Relaxed structures from a DFT study of interstitial C at the coincidence interface of tetragonal WSi2(110) with Ta-terminated WC-type TaN(0001)

They can include metastable forms and reference structures, such as a clean host or a free molecule. Learned potentials proposed many of the starting structures, and made any amorphous part.

A periodic cell (CN27Si48Ta36W24), relaxed in r2SCAN with the first 30 atoms held:
136
Lattice="9.0291 0 0 4.4596 7.8509 0 -0.1231 0.2119 24.719" pbc="T T T"
Si 3.441 1.453 0.026
Si 12.507 6.702 0.018
N 5.983 5.327 20.612
N 1.55 2.692 20.703
N 4.555 2.67 20.68
N 7.56 2.696 20.681
N 3.017 5.288 20.718
N 9.033 5.284 20.68
N 4.517 7.924 20.723
N 7.547 7.917 20.694
N 10.522 7.92 20.73
Ta 7.423 4.5 22.035
Ta 6.108 1.781 22.132
Ta 4.52 4.399 22.071
Ta 9.045 6.99 22.148
Ta 6.052 7.072 22.096
Ta 3.102 1.817 22.225
Ta 9.1 1.89 22.154
Ta 10.508 4.349 22.18
Ta 12.052 7.009 22.234
Si 5.632 5.585 24.294
Si 10.167 2.918 24.442
Si 5.564 3.06 24.399
Si 10.132 5.704 24.447
Si 7.736 6.951 24.427
W 5.571 0.404 24.542
Si 7.836 1.638 24.463
W 3.317 4.338 24.533
W 1.064 0.369 24.561
W 7.966 4.25 24.55
Si 6.859 3.469 2.024
Si 4.588 4.773 2.044
Si 9.096 4.768 2.049
Si 2.322 0.833 2.12
Si 6.853 0.851 2.058
W 9.114 2.145 2.081
W 4.605 2.17 2.074
Si 2.329 3.47 2.058
W 6.834 6.074 2.063
W 11.328 6.08 2.09
Si 4.577 7.394 2.122
Si 9.069 7.388 2.063
W 5.734 0.215 4.338
Si 3.483 1.53 4.344
Si 7.991 1.531 4.334
Si 5.719 2.829 4.344
Si 10.219 2.825 4.333
W 3.454 4.139 4.333
W 7.967 4.139 4.334
Si 5.713 5.446 4.327
Si 7.939 6.744 4.325
W 1.222 0.208 4.352
Si 10.217 5.449 4.356
Si 12.447 6.748 4.351
Si 2.33 0.883 6.622
Si 6.855 0.884 6.61
W 4.596 2.19 6.602
W 9.106 2.195 6.606
Si 2.328 3.505 6.593
Si 6.858 3.509 6.611
Si 4.562 4.804 6.595
Si 9.081 4.804 6.619
W 6.823 6.124 6.593
W 11.336 6.123 6.615
Si 4.559 7.438 6.614
Si 9.087 7.436 6.606
W 3.435 4.171 8.846
Si 5.711 5.498 8.827
Si 7.923 6.784 8.84
W 1.215 0.263 8.86
W 5.747 0.252 8.897
Si 3.46 1.557 8.87
Si 7.993 1.573 8.922
Si 5.722 2.867 8.857
Si 10.222 2.877 8.899
W 7.96 4.183 8.865
Si 10.211 5.482 8.91
Si 12.462 6.8 8.9
Si 4.571 4.898 10.915
Si 9.01 7.475 11.01
W 4.578 2.266 11.05
W 9.104 2.356 11.14
W 6.78 6.138 11.095
W 11.354 6.125 11.132
Si 2.242 0.841 11.181
Si 6.977 0.852 11.221
Si 2.412 3.538 11.233
Si 6.759 3.548 11.204
Si 9.043 4.929 11.275
Si 4.549 7.485 11.43
C 4.525 0.801 12.557
Ta 4.513 4.472 13.441
Ta 2.987 1.925 13.493
Ta 6.089 1.909 13.496
Ta 7.612 4.395 13.549
Ta 10.476 4.395 13.544
Ta 9.082 6.838 13.49
Ta 6.066 7.047 13.594
Ta 11.991 7.031 13.62
Ta 9.069 1.653 13.656
N 4.542 2.671 14.948
N 1.5 2.65 15.04
N 7.583 2.643 15.028
N 3.014 5.275 14.979
N 6.033 5.28 14.965
N 7.51 7.882 15.014
N 10.527 7.869 15.016
N 9.048 5.227 15.065
N 4.506 7.849 15.075
Ta 3.043 1.784 16.398
Ta 6.055 1.783 16.396
Ta 4.531 4.403 16.378
Ta 7.54 4.392 16.409
Ta 10.552 4.391 16.423
Ta 6.021 7.019 16.427
Ta 9.025 7.02 16.401
Ta 12.034 7.016 16.445
Ta 9.064 1.78 16.455
N 4.541 2.661 17.827
N 6.023 5.277 17.825
N 9.043 5.283 17.847
N 7.525 7.908 17.845
N 1.544 2.663 17.868
N 7.549 2.662 17.85
N 3.02 5.281 17.85
N 4.501 7.895 17.874
N 10.524 7.9 17.852
Ta 4.525 4.42 19.245
Ta 7.533 4.42 19.248
Ta 3.054 1.8 19.287
Ta 6.06 1.801 19.271
Ta 9.065 1.799 19.299
Ta 10.551 4.421 19.292
Ta 6.014 7.043 19.264
Ta 9.031 7.031 19.278
Ta 12.037 7.036 19.309

A periodic cell (CN27Si48Ta36W24), relaxed in r2SCAN with the first 30 atoms held:
136
Lattice="9.0291 0 0 4.4596 7.8509 0 -0.1231 0.2119 24.719" pbc="T T T"
Si 3.441 1.453 0.026
Si 12.507 6.702 0.018
N 5.983 5.327 20.612
N 1.55 2.692 20.703
N 4.555 2.67 20.68
N 7.56 2.696 20.681
N 3.017 5.288 20.718
N 9.033 5.284 20.68
N 4.517 7.924 20.723
N 7.547 7.917 20.694
N 10.522 7.92 20.73
Ta 7.423 4.5 22.035
Ta 6.108 1.781 22.132
Ta 4.52 4.399 22.071
Ta 9.045 6.99 22.148
Ta 6.052 7.072 22.096
Ta 3.102 1.817 22.225
Ta 9.1 1.89 22.154
Ta 10.508 4.349 22.18
Ta 12.052 7.009 22.234
Si 5.632 5.585 24.294
Si 10.167 2.918 24.442
Si 5.564 3.06 24.399
Si 10.132 5.704 24.447
Si 7.736 6.951 24.427
W 5.571 0.404 24.542
Si 7.836 1.638 24.463
W 3.317 4.338 24.533
W 1.064 0.369 24.561
W 7.966 4.25 24.55
Si 6.83 3.46 2.016
Si 4.559 4.763 2.043
Si 9.067 4.759 2.049
Si 2.295 0.825 2.116
Si 6.825 0.843 2.056
W 9.085 2.135 2.077
W 4.578 2.161 2.076
Si 2.301 3.461 2.05
W 6.804 6.063 2.058
W 11.3 6.072 2.082
Si 4.549 7.386 2.118
Si 9.04 7.379 2.055
W 1.17 0.192 4.346
W 5.68 0.196 4.331
Si 3.43 1.513 4.34
Si 7.938 1.515 4.322
Si 5.663 2.812 4.344
Si 10.166 2.809 4.328
W 3.399 4.124 4.326
W 7.91 4.121 4.326
Si 5.658 5.429 4.321
Si 10.162 5.431 4.34
Si 7.884 6.726 4.317
Si 12.397 6.733 4.342
Si 2.253 0.858 6.615
Si 6.777 0.862 6.59
W 4.511 2.17 6.599
W 9.029 2.167 6.596
Si 2.252 3.48 6.587
Si 6.77 3.479 6.61
Si 4.483 4.776 6.589
Si 8.994 4.774 6.594
W 6.739 6.096 6.586
W 11.261 6.093 6.594
Si 4.486 7.415 6.608
Si 9.004 7.411 6.59
W 5.634 0.235 8.843
W 7.848 4.148 8.843
Si 10.093 5.446 8.826
Si 5.606 5.468 8.825
Si 7.819 6.746 8.826
W 1.11 0.229 8.869
Si 3.355 1.527 8.882
Si 7.877 1.542 8.902
Si 5.607 2.829 8.9
Si 10.109 2.84 8.873
W 3.338 4.134 8.86
Si 12.364 6.769 8.856
Si 8.903 7.429 10.934
Si 4.455 4.845 10.976
W 11.158 6.147 10.994
W 4.469 2.145 11.128
W 8.948 2.315 11.119
Si 2.237 3.36 11.126
W 6.683 6.084 11.103
Si 6.762 0.79 11.233
Si 8.954 4.891 11.222
Si 2.214 0.793 11.311
Si 6.653 3.512 11.254
Si 4.488 7.543 11.325
C 3.253 5.253 12.429
Ta 6.174 1.833 13.543
Ta 4.7 4.385 13.543
Ta 7.687 4.425 13.534
Ta 10.61 4.426 13.504
Ta 9.108 7.05 13.465
Ta 9.175 1.676 13.633
Ta 3.123 1.844 13.57
Ta 12.088 7.014 13.616
Ta 6.108 7.063 13.588
N 1.582 2.691 15.023
N 4.615 2.66 14.995
N 7.646 2.667 14.99
N 6.111 5.304 14.999
N 9.111 5.302 14.985
N 7.587 7.925 15.004
N 10.577 7.925 15.005
N 3.071 5.293 15.054
N 4.548 7.867 15.078
Ta 3.09 1.805 16.423
Ta 6.108 1.802 16.411
Ta 9.115 1.799 16.442
Ta 4.584 4.417 16.415
Ta 7.596 4.422 16.393
Ta 10.602 4.421 16.416
Ta 6.068 7.036 16.428
Ta 9.081 7.042 16.397
Ta 12.08 7.032 16.453
N 4.576 2.672 17.848
N 7.589 2.677 17.845
N 6.065 5.296 17.832
N 9.079 5.3 17.837
N 1.575 2.678 17.867
N 3.048 5.297 17.861
N 4.535 7.912 17.873
N 7.56 7.918 17.851
N 10.558 7.911 17.857
Ta 7.554 4.428 19.244
Ta 3.071 1.807 19.295
Ta 6.079 1.808 19.276
Ta 9.083 1.808 19.296
Ta 4.543 4.427 19.254
Ta 10.566 4.428 19.291
Ta 6.033 7.05 19.266
Ta 9.049 7.038 19.278
Ta 12.054 7.044 19.312

A periodic cell (CN27Si48Ta36W24), relaxed in r2SCAN with the first 30 atoms held:
136
Lattice="9.0291 0 0 4.4596 7.8509 0 -0.1231 0.2119 24.719" pbc="T T T"
Si 3.441 1.453 0.026
Si 12.507 6.702 0.018
N 5.983 5.327 20.612
N 1.55 2.692 20.703
N 4.555 2.67 20.68
N 7.56 2.696 20.681
N 3.017 5.288 20.718
N 9.033 5.284 20.68
N 4.517 7.924 20.723
N 7.547 7.917 20.694
N 10.522 7.92 20.73
Ta 7.423 4.5 22.035
Ta 6.108 1.781 22.132
Ta 4.52 4.399 22.071
Ta 9.045 6.99 22.148
Ta 6.052 7.072 22.096
Ta 3.102 1.817 22.225
Ta 9.1 1.89 22.154
Ta 10.508 4.349 22.18
Ta 12.052 7.009 22.234
Si 5.632 5.585 24.294
Si 10.167 2.918 24.442
Si 5.564 3.06 24.399
Si 10.132 5.704 24.447
Si 7.736 6.951 24.427
W 5.571 0.404 24.542
Si 7.836 1.638 24.463
W 3.317 4.338 24.533
W 1.064 0.369 24.561
W 7.966 4.25 24.55
Si 6.88 3.454 2.02
Si 4.609 4.759 2.039
Si 9.119 4.754 2.042
Si 2.345 0.818 2.118
Si 6.875 0.838 2.054
W 9.137 2.131 2.075
W 4.627 2.156 2.068
Si 2.351 3.457 2.056
W 6.856 6.059 2.057
W 11.35 6.065 2.087
Si 4.599 7.379 2.118
Si 9.091 7.374 2.058
W 1.265 0.181 4.345
W 5.777 0.189 4.326
Si 3.524 1.504 4.338
Si 8.035 1.505 4.325
Si 5.759 2.803 4.338
Si 10.262 2.8 4.326
W 3.495 4.112 4.324
W 8.009 4.113 4.324
Si 5.752 5.418 4.317
Si 10.26 5.422 4.347
Si 7.981 6.718 4.313
Si 12.491 6.721 4.346
Si 2.393 0.846 6.61
Si 6.92 0.846 6.587
W 4.655 2.151 6.593
W 9.17 2.155 6.591
Si 2.393 3.467 6.601
Si 6.917 3.465 6.601
Si 4.621 4.764 6.585
Si 9.143 4.762 6.595
W 6.881 6.082 6.571
W 11.398 6.084 6.602
Si 4.623 7.401 6.615
Si 9.15 7.399 6.585
W 3.513 4.114 8.847
W 8.037 4.126 8.838
Si 5.777 5.442 8.813
Si 8.018 6.735 8.764
W 1.295 0.21 8.858
W 5.829 0.199 8.857
Si 3.537 1.514 8.89
Si 8.075 1.514 8.908
Si 5.786 2.801 8.854
Si 10.305 2.819 8.886
Si 10.299 5.423 8.889
Si 12.539 6.746 8.893
Si 9.125 7.395 10.927
Si 4.684 4.808 10.994
W 6.919 6.093 10.969
W 4.689 2.144 11.112
W 9.233 2.284 11.114
Si 6.931 3.374 11.103
W 11.446 6.055 11.13
Si 2.431 0.726 11.235
Si 9.113 4.871 11.24
Si 6.97 0.801 11.323
Si 2.51 3.464 11.252
Si 4.594 7.512 11.327
C 5.857 5.243 12.484
Ta 2.921 1.817 13.53
Ta 4.366 4.367 13.532
Ta 7.494 4.405 13.535
Ta 10.421 4.413 13.513
Ta 9.033 7.024 13.464
Ta 8.962 1.679 13.64
Ta 5.965 1.833 13.565
Ta 6.006 7.02 13.602
Ta 11.963 7.035 13.612
N 1.456 2.657 14.989
N 4.486 2.654 14.996
N 7.516 2.677 15.028
N 2.956 5.293 15.004
N 9.01 5.287 14.983
N 7.484 7.922 15.002
N 10.477 7.904 15.012
N 6.003 5.288 15.061
N 4.484 7.862 15.074
Ta 3.006 1.795 16.41
Ta 6.023 1.798 16.421
Ta 9.028 1.792 16.443
Ta 4.491 4.412 16.415
Ta 7.505 4.417 16.411
Ta 10.512 4.412 16.403
Ta 5.991 7.026 16.44
Ta 8.992 7.036 16.398
Ta 12.004 7.029 16.444
N 4.516 2.667 17.847
N 6.003 5.289 17.84
N 9.019 5.296 17.837
N 1.516 2.674 17.859
N 7.528 2.672 17.853
N 2.99 5.293 17.855
N 4.477 7.906 17.875
N 7.503 7.915 17.85
N 10.502 7.906 17.857
Ta 7.523 4.425 19.25
Ta 3.041 1.805 19.292
Ta 6.048 1.806 19.279
Ta 9.053 1.805 19.296
Ta 4.511 4.425 19.256
Ta 10.537 4.426 19.287
Ta 6.001 7.049 19.269
Ta 9.019 7.036 19.277
Ta 12.024 7.041 19.31

A periodic cell (CN27Si48Ta36W24), relaxed in r2SCAN with the first 30 atoms held:
136
Lattice="9.0291 0 0 4.4596 7.8509 0 -0.1231 0.2119 24.719" pbc="T T T"
Si 3.441 1.453 0.026
Si 12.507 6.702 0.018
N 5.983 5.327 20.612
N 1.55 2.692 20.703
N 4.555 2.67 20.68
N 7.56 2.696 20.681
N 3.017 5.288 20.718
N 9.033 5.284 20.68
N 4.517 7.924 20.723
N 7.547 7.917 20.694
N 10.522 7.92 20.73
Ta 7.423 4.5 22.035
Ta 6.108 1.781 22.132
Ta 4.52 4.399 22.071
Ta 9.045 6.99 22.148
Ta 6.052 7.072 22.096
Ta 3.102 1.817 22.225
Ta 9.1 1.89 22.154
Ta 10.508 4.349 22.18
Ta 12.052 7.009 22.234
Si 5.632 5.585 24.294
Si 10.167 2.918 24.442
Si 5.564 3.06 24.399
Si 10.132 5.704 24.447
Si 7.736 6.951 24.427
W 5.571 0.404 24.542
Si 7.836 1.638 24.463
W 3.317 4.338 24.533
W 1.064 0.369 24.561
W 7.966 4.25 24.55
Si 6.881 3.479 2.023
Si 4.612 4.784 2.039
Si 9.12 4.779 2.042
Si 2.345 0.843 2.119
Si 6.876 0.862 2.053
W 4.628 2.18 2.067
W 9.139 2.157 2.077
Si 2.352 3.481 2.059
W 6.857 6.085 2.06
W 11.35 6.09 2.088
Si 4.599 7.404 2.118
Si 9.092 7.399 2.063
W 1.264 0.229 4.346
W 5.777 0.235 4.331
Si 3.526 1.55 4.338
Si 8.035 1.552 4.329
Si 10.263 2.846 4.329
Si 5.765 2.851 4.332
W 3.497 4.159 4.325
W 8.012 4.159 4.326
Si 5.757 5.467 4.329
Si 7.983 6.764 4.319
Si 12.491 6.768 4.344
Si 10.26 5.468 4.353
Si 2.395 0.908 6.609
Si 6.923 0.911 6.596
W 4.662 2.226 6.582
W 9.172 2.226 6.601
Si 2.396 3.538 6.59
Si 6.923 3.538 6.602
Si 4.626 4.836 6.592
Si 9.143 4.836 6.607
W 11.4 6.148 6.602
W 6.886 6.152 6.586
Si 4.619 7.463 6.605
Si 9.147 7.462 6.599
W 1.296 0.293 8.848
W 5.841 0.289 8.846
Si 3.573 1.602 8.817
Si 5.811 2.9 8.843
W 3.525 4.214 8.846
Si 5.787 5.534 8.829
Si 8.075 1.601 8.918
Si 10.305 2.922 8.878
W 8.044 4.224 8.866
Si 10.297 5.524 8.894
Si 8.018 6.827 8.868
Si 12.54 6.831 8.906
Si 2.427 1.073 10.953
W 4.706 2.264 11.028
Si 4.675 4.938 10.985
Si 9.157 7.572 11.016
W 9.237 2.35 11.12
Si 6.884 3.562 11.134
W 11.41 6.145 11.133
W 6.895 6.173 11.073
Si 7.012 0.915 11.281
Si 2.542 3.56 11.261
Si 9.116 4.93 11.256
Si 4.594 7.546 11.408
C 7.351 7.78 12.383
Ta 2.941 1.71 13.503
Ta 5.947 1.802 13.533
Ta 7.583 4.332 13.523
Ta 10.433 4.341 13.511
Ta 4.411 4.361 13.475
Ta 8.969 6.955 13.517
Ta 8.975 1.646 13.634
Ta 11.951 7 13.621
Ta 5.927 6.924 13.664
N 1.469 2.606 14.996
N 4.474 2.611 14.964
N 7.504 2.625 15.01
N 2.959 5.244 14.984
N 5.974 5.217 15.005
N 9.002 5.23 14.988
N 7.465 7.861 15.05
N 10.462 7.86 15.016
N 4.454 7.821 15.085
Ta 3 1.761 16.413
Ta 6.012 1.76 16.412
Ta 9.024 1.756 16.443
Ta 4.488 4.373 16.391
Ta 7.497 4.374 16.396
Ta 10.515 4.37 16.4
Ta 8.985 7.001 16.415
Ta 11.991 6.992 16.447
Ta 5.978 6.989 16.454
N 4.511 2.644 17.841
N 7.523 2.647 17.845
N 2.988 5.263 17.85
N 5.997 5.255 17.833
N 9.015 5.266 17.837
N 1.512 2.648 17.859
N 4.469 7.884 17.877
N 7.498 7.893 17.858
N 10.497 7.884 17.861
Ta 7.519 4.411 19.246
Ta 3.039 1.793 19.293
Ta 6.045 1.793 19.275
Ta 9.05 1.793 19.296
Ta 4.509 4.411 19.25
Ta 10.535 4.412 19.286
Ta 5.998 7.035 19.271
Ta 9.016 7.022 19.281
Ta 12.021 7.028 19.311

A periodic cell (CN27Si48Ta36W24), relaxed in r2SCAN with the first 30 atoms held:
136
Lattice="9.0291 0 0 4.4596 7.8509 0 -0.1231 0.2119 24.719" pbc="T T T"
Si 3.441 1.453 0.026
Si 12.507 6.702 0.018
N 5.983 5.327 20.612
N 1.55 2.692 20.703
N 4.555 2.67 20.68
N 7.56 2.696 20.681
N 3.017 5.288 20.718
N 9.033 5.284 20.68
N 4.517 7.924 20.723
N 7.547 7.917 20.694
N 10.522 7.92 20.73
Ta 7.423 4.5 22.035
Ta 6.108 1.781 22.132
Ta 4.52 4.399 22.071
Ta 9.045 6.99 22.148
Ta 6.052 7.072 22.096
Ta 3.102 1.817 22.225
Ta 9.1 1.89 22.154
Ta 10.508 4.349 22.18
Ta 12.052 7.009 22.234
Si 5.632 5.585 24.294
Si 10.167 2.918 24.442
Si 5.564 3.06 24.399
Si 10.132 5.704 24.447
Si 7.736 6.951 24.427
W 5.571 0.404 24.542
Si 7.836 1.638 24.463
W 3.317 4.338 24.533
W 1.064 0.369 24.561
W 7.966 4.25 24.55
Si 6.871 3.443 2.02
Si 4.6 4.748 2.041
Si 9.109 4.743 2.046
Si 2.335 0.806 2.119
Si 6.865 0.827 2.057
W 4.618 2.145 2.072
W 9.127 2.12 2.077
Si 2.341 3.445 2.056
W 6.846 6.049 2.059
W 11.341 6.055 2.087
Si 4.59 7.368 2.12
Si 9.081 7.363 2.058
W 1.245 0.161 4.349
W 5.757 0.166 4.332
Si 3.505 1.481 4.34
Si 8.015 1.483 4.327
Si 5.742 2.781 4.34
Si 10.243 2.778 4.329
W 3.478 4.092 4.325
W 7.991 4.091 4.327
Si 5.736 5.399 4.322
Si 10.242 5.401 4.349
Si 7.962 6.697 4.319
Si 12.473 6.701 4.349
Si 2.364 0.811 6.62
Si 6.893 0.814 6.592
W 4.625 2.121 6.592
W 9.142 2.127 6.599
Si 2.367 3.436 6.584
Si 6.889 3.433 6.606
Si 4.598 4.735 6.589
Si 9.114 4.734 6.598
W 6.854 6.049 6.582
W 11.373 6.05 6.605
Si 4.595 7.371 6.622
Si 9.117 7.364 6.601
W 5.786 0.149 8.85
W 3.494 4.083 8.842
Si 5.749 5.409 8.821
Si 7.965 6.683 8.82
W 1.265 0.162 8.873
Si 3.508 1.465 8.879
Si 8.034 1.476 8.928
Si 5.75 2.745 8.852
Si 10.289 2.791 8.863
W 7.998 4.088 8.85
Si 10.262 5.387 8.884
Si 12.501 6.712 8.911
Si 4.606 4.786 10.949
Si 9.073 7.339 10.919
W 4.633 2.073 11.091
W 9.261 2.183 11.051
Si 6.761 3.508 11.07
W 6.837 6.027 11.107
W 11.383 6.013 11.143
Si 2.387 0.729 11.211
Si 2.473 3.408 11.227
Si 9.102 4.837 11.229
Si 6.895 0.782 11.336
Si 4.575 7.42 11.378
C 7.636 2.629 12.413
Ta 2.961 1.852 13.518
Ta 4.48 4.445 13.463
Ta 7.579 4.426 13.548
Ta 10.482 4.436 13.506
Ta 9.056 7.076 13.456
Ta 6.016 1.837 13.611
Ta 12.016 7.032 13.608
Ta 6.037 7.085 13.574
Ta 8.991 1.745 13.689
N 1.491 2.682 15.022
N 4.5 2.699 14.979
N 2.986 5.308 14.986
N 6.022 5.313 14.968
N 9.031 5.306 14.988
N 7.508 7.945 14.983
N 10.501 7.932 15.016
N 7.528 2.69 15.081
N 4.49 7.889 15.076
Ta 3.027 1.821 16.407
Ta 6.035 1.818 16.436
Ta 4.513 4.432 16.383
Ta 7.524 4.438 16.41
Ta 10.535 4.431 16.405
Ta 6.007 7.044 16.417
Ta 12.023 7.045 16.442
Ta 9.017 7.055 16.396
Ta 9.05 1.81 16.467
N 4.526 2.688 17.844
N 3.007 5.304 17.849
N 6.013 5.303 17.827
N 9.035 5.311 17.837
N 7.517 7.926 17.843
N 1.534 2.689 17.866
N 7.542 2.687 17.863
N 4.491 7.915 17.874
N 10.515 7.915 17.861
Ta 4.518 4.433 19.248
Ta 7.529 4.434 19.248
Ta 3.048 1.812 19.291
Ta 6.055 1.812 19.282
Ta 9.061 1.811 19.302
Ta 10.545 4.433 19.287
Ta 9.026 7.043 19.276
Ta 12.032 7.047 19.309
Ta 6.01 7.054 19.262

A periodic cell (CN27Si48Ta36W24), relaxed in r2SCAN with the first 30 atoms held:
136
Lattice="9.0291 0 0 4.4596 7.8509 0 -0.1231 0.2119 24.719" pbc="T T T"
Si 3.441 1.453 0.026
Si 12.507 6.702 0.018
N 5.983 5.327 20.612
N 1.55 2.692 20.703
N 4.555 2.67 20.68
N 7.56 2.696 20.681
N 3.017 5.288 20.718
N 9.033 5.284 20.68
N 4.517 7.924 20.723
N 7.547 7.917 20.694
N 10.522 7.92 20.73
Ta 7.423 4.5 22.035
Ta 6.108 1.781 22.132
Ta 4.52 4.399 22.071
Ta 9.045 6.99 22.148
Ta 6.052 7.072 22.096
Ta 3.102 1.817 22.225
Ta 9.1 1.89 22.154
Ta 10.508 4.349 22.18
Ta 12.052 7.009 22.234
Si 5.632 5.585 24.294
Si 10.167 2.918 24.442
Si 5.564 3.06 24.399
Si 10.132 5.704 24.447
Si 7.736 6.951 24.427
W 5.571 0.404 24.542
Si 7.836 1.638 24.463
W 3.317 4.338 24.533
W 1.064 0.369 24.561
W 7.966 4.25 24.55
Si 6.845 3.48 2.019
Si 4.574 4.784 2.041
Si 9.082 4.78 2.045
Si 2.308 0.845 2.116
Si 6.839 0.863 2.053
W 4.593 2.182 2.071
W 9.101 2.156 2.075
Si 2.316 3.482 2.052
W 6.819 6.084 2.058
W 11.314 6.091 2.084
Si 4.563 7.406 2.118
Si 9.054 7.399 2.058
W 1.195 0.23 4.345
W 5.706 0.236 4.325
Si 3.456 1.552 4.338
Si 7.966 1.554 4.323
Si 10.195 2.849 4.32
Si 5.693 2.852 4.338
W 3.428 4.161 4.324
W 7.942 4.16 4.327
Si 5.687 5.467 4.322
Si 10.191 5.47 4.347
Si 7.911 6.764 4.317
Si 12.422 6.77 4.343
Si 2.292 0.912 6.615
Si 6.814 0.915 6.583
W 4.555 2.222 6.589
W 9.071 2.228 6.589
Si 2.292 3.538 6.584
Si 6.819 3.542 6.603
Si 4.527 4.836 6.589
Si 9.044 4.835 6.612
W 6.785 6.153 6.588
W 11.299 6.155 6.597
Si 4.525 7.465 6.605
Si 9.041 7.462 6.582
W 5.694 0.284 8.844
Si 7.965 1.612 8.836
W 3.394 4.218 8.827
Si 5.67 5.538 8.836
Si 7.887 6.818 8.846
W 1.167 0.295 8.856
Si 3.396 1.595 8.858
Si 5.659 2.916 8.854
Si 10.181 2.911 8.893
W 7.921 4.224 8.863
Si 10.177 5.521 8.893
Si 12.415 6.833 8.884
Si 4.523 4.947 10.936
Si 6.818 1.032 10.987
W 4.474 2.296 11.016
Si 8.958 7.61 11.025
W 9.003 2.366 11.111
W 6.773 6.176 11.113
W 11.336 6.154 11.142
Si 2.219 0.895 11.212
Si 2.339 3.543 11.185
Si 6.675 3.575 11.237
Si 8.997 4.941 11.268
Si 4.507 7.553 11.431
C 10.627 7.785 12.388
Ta 4.545 4.392 13.447
Ta 6.095 1.733 13.511
Ta 3.092 1.824 13.517
Ta 7.629 4.345 13.541
Ta 10.475 4.36 13.519
Ta 9.055 6.947 13.542
Ta 9.128 1.649 13.634
Ta 6.077 7.018 13.598
Ta 12.066 6.969 13.694
N 1.553 2.641 15.014
N 4.581 2.624 14.952
N 7.583 2.615 15.002
N 3.04 5.236 15.004
N 9.068 5.248 15.007
N 6.052 5.251 14.969
N 7.557 7.872 15.01
N 4.533 7.837 15.093
N 10.548 7.871 15.066
Ta 3.065 1.772 16.41
Ta 6.075 1.771 16.414
Ta 9.083 1.764 16.443
Ta 4.55 4.385 16.384
Ta 7.552 4.379 16.393
Ta 10.572 4.381 16.41
Ta 6.041 7.001 16.43
Ta 9.047 7.009 16.425
Ta 12.055 7 16.475
N 4.554 2.653 17.838
N 7.566 2.653 17.847
N 6.037 5.266 17.824
N 9.056 5.272 17.841
N 1.556 2.654 17.861
N 3.03 5.265 17.856
N 4.517 7.892 17.879
N 7.537 7.9 17.854
N 10.538 7.892 17.87
Ta 4.532 4.414 19.248
Ta 7.542 4.415 19.245
Ta 3.061 1.796 19.291
Ta 6.068 1.798 19.277
Ta 9.073 1.796 19.297
Ta 10.556 4.415 19.29
Ta 6.022 7.039 19.266
Ta 9.037 7.026 19.285
Ta 12.044 7.032 19.317
